Relaxed structures from a DFT study of Ca on Al's site in Al2O3 (R-3c)

They can include metastable forms and reference structures, such as a clean host or a free molecule. Learned potentials proposed many of the starting structures, and made any amorphous part.

A periodic cell (Al75CaO114, net moment 1 μB), relaxed in HSE06:
190
Lattice="4.7596 10.9917 -4.3321 7.1393 -9.6178 -4.3321 -11.8989 -1.374 -4.3321" pbc="T T T"
Al 0.002 -0.024 -11.063
Al -0.014 -2.762 -10.591
Al -2.371 1.393 -10.562
Al 2.405 1.351 -10.578
O 1.645 -2.86 -9.757
O -0.731 -1.263 -9.76
O -3.288 -0.001 -9.765
O 1.458 -0.008 -9.752
O -0.72 1.256 -9.756
O 1.65 2.846 -9.768
O -3.117 -5.402 -9.738
O -0.927 -4.136 -9.733
O -3.115 -2.872 -9.735
O 4.039 -1.268 -9.735
O 6.215 0.01 -9.74
O 4.039 1.263 -9.73
O -3.112 2.862 -9.73
O -0.915 4.125 -9.738
O -3.105 5.373 -9.745
Al 0.003 -5.501 -8.902
Al -4.735 -5.445 -8.854
Al -2.379 -1.379 -8.904
Al 2.383 -1.38 -8.904
Al 7.108 -1.382 -8.907
Al -4.762 2.745 -8.903
Al 0.006 2.745 -8.9
Al 4.759 2.744 -8.899
Al -2.352 6.848 -8.902
Al -2.36 -4.117 -8.415
Al 2.37 -4.12 -8.43
Al 9.503 -0.055 -8.435
Al -4.755 -0.002 -8.422
Al 0.004 -0.005 -8.419
Al 4.756 0.004 -8.416
Al -2.383 4.112 -8.414
Al 2.385 4.118 -8.416
Al -4.705 8.244 -8.426
Al -4.717 -8.233 -8.313
O 10.279 1.508 -7.654
O -3.841 -9.656 -7.618
O -1.645 -8.359 -7.584
O 0.722 -6.757 -7.579
O -4.024 -6.746 -7.577
O -6.204 -5.498 -7.585
O -1.458 -5.502 -7.576
O 3.279 -5.5 -7.591
O -4.015 -4.234 -7.57
O 0.723 -4.237 -7.588
O 5.478 -4.234 -7.589
O -6.388 -2.644 -7.595
O -1.643 -2.635 -7.586
O 3.107 -2.639 -7.59
O 7.857 -2.641 -7.571
O -3.829 -1.377 -7.591
O 0.926 -1.377 -7.591
O 5.68 -1.375 -7.577
O -6.396 -0.116 -7.583
O -1.649 -0.115 -7.596
O 3.109 -0.114 -7.582
O 7.867 -0.11 -7.579
O -4.028 1.486 -7.594
O 0.732 1.484 -7.593
O 5.494 1.486 -7.576
O -6.214 2.74 -7.58
O -1.454 2.742 -7.589
O 3.306 2.741 -7.589
O 8.047 2.77 -7.568
O -4.034 4.01 -7.579
O 0.731 4.003 -7.592
O 5.478 4.01 -7.577
O -6.415 5.595 -7.58
O -1.649 5.597 -7.581
O 3.107 5.596 -7.58
O -3.827 6.861 -7.575
O 0.92 6.855 -7.593
O -6.413 8.135 -7.614
O -1.636 8.121 -7.566
O -6.414 -8.326 -7.519
O 10.427 -1.403 -7.531
O -3.993 9.731 -7.53
Al -2.358 -6.873 -6.724
Al 2.357 -6.878 -6.739
Al -7.151 -6.849 -6.716
Al 9.508 -2.767 -6.727
Al -4.748 -2.742 -6.735
Al 0.005 -2.745 -6.735
Al 4.75 -2.746 -6.742
Al -7.128 1.363 -6.74
Al -2.377 1.367 -6.748
Al 2.379 1.371 -6.74
Al 7.139 1.37 -6.732
Al -4.762 5.494 -6.741
Al 0.004 5.486 -6.747
Al 4.751 5.495 -6.733
Al -2.353 9.612 -6.723
Al 2.391 -9.615 -6.264
Al -0.005 -5.487 -6.256
Al 4.687 -5.492 -6.31
Al -7.132 -1.395 -6.256
Al -2.368 -1.371 -6.253
Al 2.374 -1.369 -6.252
Al 7.143 -1.377 -6.26
Al -9.505 2.736 -6.255
Al -4.758 2.748 -6.262
Al 0.004 2.733 -6.257
Al 4.762 2.741 -6.255
Al -2.384 6.867 -6.258
Al 2.369 6.874 -6.253
Al 7.132 6.875 -6.257
Al -4.751 -5.495 -6.226
O 6.372 -5.572 -5.497
O -3.133 0.115 -5.452
O 4.051 -9.701 -5.42
O 1.647 -8.132 -5.411
O 6.244 -7.687 -5.358
O -0.92 -6.875 -5.416
O 3.787 -6.839 -5.409
O -3.098 -5.618 -5.415
O 1.632 -5.601 -5.411
O -5.466 -4.019 -5.41
O -0.729 -4.014 -5.419
O 4.025 -4.013 -5.424
O -7.977 -2.809 -5.428
O 1.465 -2.766 -5.443
O 6.221 -2.765 -5.415
O -3.296 -2.749 -5.418
O -9.952 -1.504 -5.368
O -5.479 -1.493 -5.418
O -0.72 -1.491 -5.427
O 4.038 -1.492 -5.42
O -7.816 0.123 -5.412
O 1.655 0.121 -5.427
O 6.419 0.109 -5.418
O -10.455 1.365 -5.411
O -5.669 1.381 -5.414
O -0.931 1.368 -5.435
O 3.846 1.371 -5.419
O -7.864 2.632 -5.41
O -3.114 2.637 -5.431
O 6.416 2.631 -5.416
O 1.671 2.655 -5.449
O -5.492 4.232 -5.418
O -0.725 4.228 -5.424
O 4.036 4.217 -5.41
O -3.308 5.491 -5.418
O 1.453 5.495 -5.421
O 6.218 5.491 -5.413
O -0.746 6.743 -5.41
O 4.022 6.711 -5.406
O 1.559 8.322 -5.432
O 6.41 8.354 -5.416
O 3.68 9.369 -5.377
Al -2.372 -4.124 -4.569
Al 2.375 -4.114 -4.572
Al -9.44 0.008 -4.564
Al -4.758 -0.006 -4.58
Al 4.766 -0.002 -4.572
Al -2.381 4.115 -4.602
Al 2.384 4.125 -4.585
Al 4.756 8.188 -4.564
Al 4.651 -8.192 -4.514
Al -0.001 -0.003 -4.511
Al 2.342 -6.84 -4.088
Al -4.754 -2.752 -4.088
Al 0.01 -2.741 -4.095
Al 4.758 -2.748 -4.092
Al -7.115 1.376 -4.094
Al -2.394 1.361 -4.12
Al 2.387 1.376 -4.109
Al -0.006 5.512 -4.109
Al 4.756 5.475 -4.09
O -1.659 -2.884 -3.264
O 3.119 -2.87 -3.254
O -4.04 -1.264 -3.251
O 0.79 -1.297 -3.32
O -1.538 -0.026 -3.333
O 3.33 -0.001 -3.264
O -4.04 1.269 -3.254
O 0.735 1.361 -3.345
O -1.671 2.873 -3.284
O 0.933 4.159 -3.265
O 3.104 -5.38 -3.244
O 0.92 -4.128 -3.249
O -6.209 0.001 -3.245
O 3.113 2.859 -3.245
O 3.11 5.374 -3.24
Al 0.021 2.798 -2.521
Al -2.381 -1.394 -2.432
Al 2.392 -1.371 -2.421
Ca -0.029 0.065 -1.641

A periodic cell (Al75CaO114, charge +1, net moment 2 μB), relaxed in HSE06:
190
Lattice="4.7596 10.9917 -4.3321 7.1393 -9.6178 -4.3321 -11.8989 -1.374 -4.3321" pbc="T T T"
Al -0.018 -0.012 -11.046
Al -0.027 -2.768 -10.58
Al 2.41 1.347 -10.552
Al -2.378 1.397 -10.565
O 1.644 -2.857 -9.767
O -0.734 -1.263 -9.757
O -3.288 0.001 -9.763
O 1.454 -0.009 -9.754
O -0.72 1.26 -9.761
O 1.645 2.842 -9.776
O -3.116 -5.408 -9.738
O -0.929 -4.138 -9.731
O -3.115 -2.875 -9.732
O 4.037 -1.271 -9.736
O 6.216 0.003 -9.744
O 4.043 1.259 -9.728
O -3.112 2.873 -9.731
O -0.921 4.131 -9.736
O -3.108 5.4 -9.742
Al -4.729 -5.453 -8.854
Al 0.002 -5.498 -8.898
Al -2.382 -1.379 -8.902
Al 2.381 -1.383 -8.898
Al 7.117 -1.381 -8.904
Al -4.763 2.746 -8.902
Al 0.005 2.747 -8.899
Al 4.761 2.746 -8.899
Al -2.344 6.822 -8.848
Al -2.362 -4.118 -8.412
Al 2.371 -4.125 -8.423
Al -4.748 0.005 -8.429
Al 0.002 -0.006 -8.41
Al 4.76 0.003 -8.411
Al 9.503 -0.05 -8.433
Al -2.381 4.101 -8.41
Al 2.385 4.12 -8.414
Al -4.72 -8.238 -8.324
Al -4.772 8.197 -8.312
O -3.832 -9.686 -7.66
O -1.628 -8.361 -7.571
O -4.021 -6.755 -7.58
O 0.728 -6.752 -7.576
O -6.2 -5.502 -7.588
O -1.458 -5.502 -7.575
O 3.284 -5.502 -7.589
O -4.02 -4.237 -7.565
O 0.723 -4.235 -7.587
O 5.483 -4.238 -7.588
O -6.398 -2.638 -7.592
O -1.647 -2.635 -7.581
O 3.106 -2.642 -7.592
O 7.859 -2.642 -7.57
O -3.833 -1.373 -7.591
O 0.925 -1.379 -7.591
O 5.682 -1.377 -7.577
O -6.398 -0.096 -7.594
O -1.649 -0.116 -7.592
O 3.109 -0.117 -7.586
O 7.868 -0.112 -7.578
O -4.025 1.489 -7.592
O 0.733 1.483 -7.596
O 5.496 1.486 -7.577
O 10.275 1.509 -7.649
O -1.452 2.738 -7.588
O 3.305 2.742 -7.594
O -6.209 2.75 -7.58
O 8.049 2.77 -7.567
O -4.031 4.013 -7.578
O 0.731 4.002 -7.593
O 5.478 4.012 -7.578
O -6.413 5.603 -7.582
O -1.653 5.592 -7.569
O 3.104 5.601 -7.582
O -3.823 6.857 -7.577
O 0.911 6.857 -7.596
O -6.439 8.149 -7.613
O -1.653 8.12 -7.584
O -6.409 -8.328 -7.524
O 10.428 -1.405 -7.533
O -3.998 9.715 -7.521
Al 4.751 -2.751 -6.75
Al -2.36 -6.869 -6.72
Al 2.363 -6.878 -6.735
Al -7.148 -6.85 -6.72
Al 9.506 -2.769 -6.727
Al -4.747 -2.737 -6.738
Al 0.004 -2.746 -6.735
Al -7.127 1.393 -6.743
Al -2.374 1.366 -6.743
Al 2.38 1.371 -6.749
Al 7.141 1.371 -6.736
Al -4.769 5.477 -6.727
Al 0.01 5.483 -6.742
Al 4.748 5.495 -6.737
Al -2.347 9.614 -6.716
Al 2.393 -9.616 -6.26
Al -0.005 -5.488 -6.253
Al 4.694 -5.498 -6.309
Al -2.367 -1.373 -6.251
Al 2.372 -1.371 -6.256
Al 7.146 -1.379 -6.26
Al -7.093 -1.316 -6.316
Al -9.504 2.734 -6.259
Al -4.749 2.746 -6.26
Al 0.006 2.733 -6.257
Al 4.765 2.746 -6.26
Al 2.366 6.877 -6.257
Al 7.127 6.863 -6.251
Al -4.758 -5.492 -6.228
Al -2.377 6.862 -6.225
O 6.384 -5.595 -5.494
O -8.007 -2.733 -5.503
O 4.047 -9.706 -5.416
O 1.648 -8.133 -5.411
O 6.253 -7.717 -5.367
O -0.924 -6.874 -5.415
O 3.793 -6.841 -5.408
O -3.108 -5.617 -5.414
O 1.634 -5.604 -5.409
O -5.504 -4.006 -5.414
O -0.731 -4.014 -5.417
O 4.031 -4.017 -5.427
O -3.307 -2.752 -5.419
O 1.468 -2.767 -5.44
O 6.225 -2.768 -5.413
O -9.793 -1.569 -5.358
O -5.483 -1.482 -5.425
O -0.72 -1.491 -5.421
O 4.039 -1.497 -5.426
O -7.808 0.134 -5.414
O -3.122 0.112 -5.442
O 1.656 0.12 -5.431
O 6.419 0.108 -5.419
O -10.437 1.337 -5.412
O -5.664 1.384 -5.413
O -0.924 1.368 -5.429
O 3.848 1.374 -5.431
O -7.862 2.635 -5.408
O -3.108 2.635 -5.429
O 6.418 2.634 -5.418
O 1.672 2.655 -5.448
O -5.491 4.232 -5.417
O -0.723 4.228 -5.423
O 4.038 4.219 -5.413
O -3.309 5.49 -5.415
O 1.453 5.496 -5.422
O 6.217 5.493 -5.409
O -0.74 6.746 -5.408
O 4.019 6.711 -5.411
O 1.57 8.325 -5.429
O 6.42 8.367 -5.407
O 3.694 9.39 -5.374
Al -2.377 -4.124 -4.57
Al 2.379 -4.124 -4.58
Al -4.749 -0.002 -4.576
Al 4.763 -0.001 -4.605
Al -2.378 4.111 -4.6
Al 2.387 4.129 -4.588
Al 4.736 8.175 -4.569
Al 4.654 -8.198 -4.518
Al -9.396 0.049 -4.521
Al 0.001 0 -4.515
Al 2.345 -6.843 -4.086
Al 4.776 -2.757 -4.111
Al -4.753 -2.744 -4.089
Al 0.003 -2.75 -4.101
Al -7.091 1.388 -4.091
Al -2.386 1.358 -4.111
Al 2.392 1.388 -4.126
Al -0.002 5.509 -4.106
Al 4.756 5.476 -4.092
O -1.66 -2.88 -3.262
O 3.138 -2.886 -3.266
O -4.037 -1.263 -3.251
O 0.798 -1.302 -3.321
O -1.511 -0.015 -3.305
O 3.329 0.006 -3.285
O -4.036 1.268 -3.252
O 0.754 1.348 -3.334
O -1.666 2.871 -3.283
O 0.937 4.152 -3.263
O 3.105 -5.381 -3.24
O 0.925 -4.123 -3.243
O -6.208 0 -3.245
O 3.119 2.863 -3.249
O 3.112 5.375 -3.241
Al 2.407 -1.415 -2.515
Al 0.021 2.789 -2.529
Al -2.372 -1.384 -2.426
Ca 0.05 0.049 -1.627

A periodic cell (Al75CaO114, charge +2, net moment 3 μB), relaxed in HSE06:
190
Lattice="4.7596 10.9917 -4.3321 7.1393 -9.6178 -4.3321 -11.8989 -1.374 -4.3321" pbc="T T T"
Al -0.008 0 -11.061
Al 0.031 -2.705 -10.644
Al -2.376 1.39 -10.56
Al 2.383 1.367 -10.583
O -2.685 -5.312 -9.798
O -3.128 -2.87 -9.757
O -0.734 -1.279 -9.757
O 4.019 -1.265 -9.757
O -3.297 0.008 -9.752
O 6.206 0.008 -9.764
O -0.895 -4.145 -9.669
O 1.637 -2.87 -9.75
O 1.451 -0.008 -9.748
O -0.722 1.258 -9.741
O 4.024 1.256 -9.744
O 1.662 2.841 -9.725
O -3.112 2.867 -9.734
O -0.927 4.128 -9.737
O -3.13 5.387 -9.725
Al 0.033 -5.56 -8.853
Al -2.385 -1.368 -8.906
Al 2.374 -1.372 -8.934
Al 7.106 -1.354 -8.941
Al 4.751 2.746 -8.903
Al -4.757 2.76 -8.903
Al 0.004 2.76 -8.906
Al -2.371 6.864 -8.906
Al 2.369 -4.139 -8.438
Al -4.732 0.02 -8.421
Al 0.001 0.009 -8.418
Al 4.745 0.02 -8.444
Al 9.51 0.021 -8.438
Al -2.375 4.125 -8.417
Al 2.378 4.126 -8.418
Al -4.752 8.242 -8.418
Al -4.739 -8.273 -8.311
Al -2.362 -4.088 -8.311
O -3.829 -9.644 -7.573
O -1.649 -8.366 -7.582
O 0.722 -6.78 -7.574
O 3.293 -5.517 -7.591
O 0.73 -4.241 -7.581
O -1.63 -2.614 -7.573
O 3.097 -2.639 -7.586
O -3.826 -1.365 -7.582
O 0.919 -1.38 -7.591
O 5.658 -1.357 -7.635
O 10.445 -1.359 -7.586
O -6.386 -0.105 -7.574
O -1.645 -0.11 -7.587
O 3.107 -0.123 -7.574
O 7.855 -0.09 -7.591
O -4.02 1.493 -7.585
O 0.738 1.484 -7.571
O 5.482 1.494 -7.584
O 10.241 1.492 -7.581
O -6.206 2.753 -7.584
O -1.448 2.751 -7.578
O 3.301 2.751 -7.571
O 8.046 2.768 -7.574
O -4.028 4.013 -7.571
O 0.734 4.009 -7.568
O 5.48 4.017 -7.585
O -6.42 5.619 -7.574
O -1.654 5.607 -7.568
O 3.104 5.616 -7.578
O -3.843 6.867 -7.571
O 0.924 6.876 -7.568
O -6.414 8.141 -7.591
O -1.653 8.126 -7.578
O -4.032 9.727 -7.586
O -6.425 -8.362 -7.547
O -4.013 -6.82 -7.523
O -6.279 -5.477 -7.523
O -1.442 -5.504 -7.547
O 5.538 -4.268 -7.511
O -3.983 -4.186 -7.523
O 7.813 -2.658 -7.511
O -6.409 -2.617 -7.547
Al 4.733 -2.778 -6.841
Al 9.506 -2.706 -6.841
Al -2.371 1.376 -6.751
Al 0.001 5.498 -6.76
Al 4.757 5.505 -6.751
Al -2.383 9.613 -6.751
Al -7.155 -6.86 -6.712
Al -2.378 -6.886 -6.712
Al 2.347 -6.905 -6.736
Al 0.007 -2.754 -6.729
Al -4.743 -2.736 -6.712
Al -7.09 1.364 -6.736
Al 2.39 1.38 -6.746
Al 7.126 1.424 -6.736
Al -4.759 5.488 -6.746
Al 2.372 -9.619 -6.263
Al 4.654 -5.564 -6.306
Al -4.759 -5.494 -6.306
Al -2.373 -1.366 -6.251
Al 2.331 -1.367 -6.312
Al 7.133 -1.245 -6.306
Al -9.405 2.693 -6.306
Al -4.751 2.744 -6.263
Al 0.007 2.745 -6.266
Al 4.762 2.759 -6.263
Al -2.386 6.869 -6.266
Al 2.382 6.879 -6.266
Al 7.132 6.874 -6.251
Al -0.013 -5.498 -6.228
Al -7.128 -1.382 -6.228
O 6.261 -6.008 -5.466
O 5.946 -2.415 -5.466
O 4.023 -9.725 -5.408
O 1.633 -8.14 -5.418
O -0.924 -6.875 -5.402
O 3.788 -6.898 -5.418
O -3.109 -5.613 -5.405
O 1.645 -5.605 -5.42
O -5.481 -4.006 -5.405
O -0.725 -4 -5.409
O 4.053 -4.02 -5.425
O -8.069 -2.748 -5.409
O -3.289 -2.727 -5.393
O 1.477 -2.742 -5.425
O -10.26 -1.47 -5.425
O -5.48 -1.482 -5.402
O -0.716 -1.486 -5.416
O -7.864 0.107 -5.42
O -3.097 0.111 -5.412
O 1.67 0.107 -5.418
O 6.411 0.172 -5.418
O -10.441 1.4 -5.425
O -5.663 1.364 -5.418
O -0.911 1.367 -5.425
O 3.845 1.382 -5.408
O -7.816 2.609 -5.418
O -3.107 2.624 -5.432
O 1.65 2.647 -5.389
O 6.413 2.659 -5.418
O -5.485 4.226 -5.408
O -0.718 4.233 -5.404
O 4.043 4.243 -5.432
O -3.293 5.495 -5.389
O 1.455 5.507 -5.404
O 6.215 5.508 -5.412
O -0.734 6.752 -5.404
O 4.034 6.774 -5.425
O 1.645 8.352 -5.389
O 6.407 8.369 -5.416
O 3.835 9.638 -5.418
O 6.376 -8.141 -5.336
O 4.04 -1.448 -5.336
Ca 7.14 -4.12 -4.875
Al -2.389 -4.123 -4.574
Al 2.38 -4.127 -4.574
Al -9.512 0.005 -4.574
Al -4.751 -0.005 -4.571
Al 0.004 -0.004 -4.602
Al -2.378 4.085 -4.609
Al 2.414 4.144 -4.609
Al 4.764 8.251 -4.602
Al 4.687 -8.237 -4.521
Al 4.801 0.063 -4.521
Al 2.351 -6.854 -4.088
Al -4.759 -2.75 -4.085
Al -0.005 -2.75 -4.086
Al -7.136 1.344 -4.089
Al -2.387 1.353 -4.112
Al 2.403 1.375 -4.106
Al 0.001 5.498 -4.132
Al 4.784 5.502 -4.112
Al 4.724 -2.747 -3.979
O 0.921 -4.116 -3.254
O 0.739 -1.26 -3.259
O -6.216 -0.009 -3.253
O -4.032 1.254 -3.252
O 0.74 1.255 -3.254
O -1.651 2.832 -3.303
O 3.134 2.864 -3.259
O 3.135 5.4 -3.303
O 3.099 -5.377 -3.25
O 3.082 -2.85 -3.241
O -1.651 -2.85 -3.239
O -4.03 -1.262 -3.239
O -1.443 0.006 -3.242
O 3.311 0.007 -3.248
O 0.931 4.184 -3.179
Al 0.043 2.742 -2.509
Al -2.387 -1.367 -2.414
Al 2.384 -1.363 -2.397
Al 0.022 -0.045 -1.98

A periodic cell (Al75CaO114, charge +1, net moment 2 μB), relaxed in HSE06:
190
Lattice="4.7596 10.9917 -4.3321 7.1393 -9.6178 -4.3321 -11.8989 -1.374 -4.3321" pbc="T T T"
Al -0.008 0.014 -11.08
Al 0.026 -2.705 -10.642
Al -2.377 1.382 -10.593
Al 2.376 1.372 -10.59
O -2.668 -5.318 -9.794
O -3.137 -2.877 -9.751
O 1.634 -2.87 -9.751
O -0.736 -1.28 -9.754
O 4.016 -1.267 -9.757
O -3.299 0.005 -9.754
O 1.448 -0.007 -9.753
O 6.205 0.006 -9.766
O -0.894 -4.145 -9.669
O -0.727 1.257 -9.747
O 4.023 1.257 -9.745
O 1.662 2.841 -9.722
O -3.11 2.861 -9.746
O -0.927 4.125 -9.741
O -3.13 5.382 -9.725
Al 0.031 -5.562 -8.856
Al -2.387 -1.368 -8.906
Al 2.369 -1.371 -8.935
Al 7.101 -1.364 -8.944
Al 4.756 2.748 -8.905
Al -4.753 2.757 -8.908
Al 0 2.756 -8.911
Al -2.369 6.859 -8.908
Al -4.771 -8.243 -8.406
Al 2.37 -4.141 -8.434
Al -4.733 0.019 -8.425
Al -0.005 0.008 -8.427
Al 4.741 0.021 -8.446
Al 9.512 0.013 -8.441
Al -2.376 4.121 -8.427
Al 2.376 4.122 -8.42
Al -4.753 8.24 -8.422
Al -2.351 -4.086 -8.304
O -3.834 -9.624 -7.583
O -6.422 -8.37 -7.569
O -1.643 -8.366 -7.576
O 0.73 -6.78 -7.576
O 3.298 -5.504 -7.58
O 5.515 -4.251 -7.552
O 0.73 -4.241 -7.579
O -1.626 -2.611 -7.569
O 3.089 -2.631 -7.589
O -3.828 -1.364 -7.581
O 0.916 -1.378 -7.592
O 5.654 -1.356 -7.642
O 10.442 -1.369 -7.58
O -6.385 -0.104 -7.574
O -1.648 -0.11 -7.587
O 3.102 -0.12 -7.577
O 7.853 -0.098 -7.594
O -4.021 1.492 -7.587
O 0.733 1.481 -7.575
O 5.483 1.492 -7.586
O 10.239 1.475 -7.576
O -6.206 2.749 -7.585
O -1.452 2.748 -7.581
O 3.303 2.748 -7.573
O 8.061 2.753 -7.587
O -4.03 4.01 -7.577
O 0.73 4.006 -7.57
O 5.49 4.012 -7.587
O -6.422 5.612 -7.575
O -1.657 5.603 -7.571
O 3.105 5.607 -7.577
O -3.845 6.865 -7.571
O 0.922 6.868 -7.567
O -6.416 8.138 -7.591
O -1.655 8.124 -7.575
O -4.034 9.725 -7.582
O -4.013 -6.814 -7.526
O -6.282 -5.457 -7.51
O -1.437 -5.506 -7.546
O -3.963 -4.172 -7.497
O 7.808 -2.67 -7.501
O -6.409 -2.616 -7.548
Al 4.725 -2.783 -6.851
Al 9.507 -2.715 -6.839
Al -0.004 5.491 -6.753
Al 4.759 5.496 -6.753
Al -2.385 9.613 -6.75
Al -7.142 -6.866 -6.729
Al -2.387 -6.889 -6.719
Al 2.368 -6.894 -6.736
Al 0.009 -2.752 -6.723
Al -4.744 -2.733 -6.705
Al -7.094 1.363 -6.734
Al -2.372 1.376 -6.746
Al 2.385 1.382 -6.74
Al 7.133 1.424 -6.744
Al -4.76 5.485 -6.745
Al 2.377 -9.62 -6.262
Al 4.713 -5.55 -6.263
Al -4.755 -5.497 -6.314
Al 2.326 -1.362 -6.31
Al 7.126 -1.245 -6.311
Al -9.427 2.675 -6.312
Al -4.751 2.742 -6.264
Al 0.002 2.741 -6.262
Al 4.761 2.754 -6.264
Al -2.388 6.864 -6.266
Al 2.379 6.869 -6.264
Al 7.136 6.869 -6.254
Al -0.008 -5.504 -6.229
Al -7.133 -1.386 -6.227
Al -2.369 -1.363 -6.246
O 6.287 -5.847 -5.458
O 5.922 -2.399 -5.474
O 4.027 -9.741 -5.416
O 6.423 -8.22 -5.404
O 1.638 -8.142 -5.42
O -0.922 -6.877 -5.403
O 3.801 -6.901 -5.421
O -3.107 -5.615 -5.401
O 1.648 -5.61 -5.419
O -5.477 -4.006 -5.399
O -0.725 -4.004 -5.409
O 4.037 -3.997 -5.425
O -8.062 -2.757 -5.408
O -3.286 -2.722 -5.384
O 1.473 -2.742 -5.424
O -10.241 -1.492 -5.417
O -5.483 -1.483 -5.402
O -0.714 -1.486 -5.412
O -7.866 0.103 -5.415
O -3.104 0.112 -5.416
O 1.664 0.105 -5.415
O 6.408 0.173 -5.42
O -10.428 1.395 -5.415
O -5.664 1.362 -5.419
O -0.916 1.364 -5.425
O 3.842 1.382 -5.408
O -7.821 2.605 -5.421
O -3.111 2.627 -5.43
O 1.651 2.641 -5.401
O 6.414 2.658 -5.421
O -5.487 4.224 -5.409
O -0.724 4.228 -5.407
O 4.039 4.235 -5.431
O -3.302 5.492 -5.396
O 1.452 5.499 -5.402
O 6.216 5.501 -5.415
O -0.735 6.747 -5.408
O 4.033 6.76 -5.425
O 1.637 8.335 -5.388
O 6.408 8.355 -5.412
O 3.825 9.594 -5.42
O 4.024 -1.433 -5.333
Ca 7.16 -4.056 -4.869
Al 4.769 -8.25 -4.579
Al -2.389 -4.126 -4.573
Al 2.378 -4.13 -4.578
Al -9.526 0.002 -4.568
Al -4.751 -0.006 -4.569
Al 0 0.001 -4.568
Al -2.382 4.089 -4.584
Al 2.4 4.132 -4.599
Al 4.763 8.238 -4.602
Al 4.795 0.067 -4.519
Al 2.377 -6.872 -4.094
Al -4.759 -2.755 -4.082
Al -0.006 -2.747 -4.081
Al -7.137 1.343 -4.088
Al -2.384 1.353 -4.105
Al 2.381 1.375 -4.094
Al 0 5.472 -4.117
Al 4.779 5.493 -4.114
Al 4.714 -2.747 -3.984
O 3.104 -5.379 -3.254
O 0.92 -4.122 -3.256
O -6.217 -0.011 -3.253
O -1.456 -0.014 -3.259
O -4.034 1.25 -3.253
O 0.735 1.257 -3.254
O -1.668 2.833 -3.295
O 3.139 2.856 -3.261
O 3.132 5.394 -3.305
O -1.654 -2.863 -3.24
O 3.074 -2.849 -3.237
O -4.033 -1.268 -3.239
O 0.73 -1.265 -3.245
O 3.309 0.007 -3.244
O 0.931 4.151 -3.184
Al -2.384 -1.376 -2.416
Al 2.372 -1.361 -2.392
Al -0.033 2.705 -2.398
Al 0 -0.03 -1.924
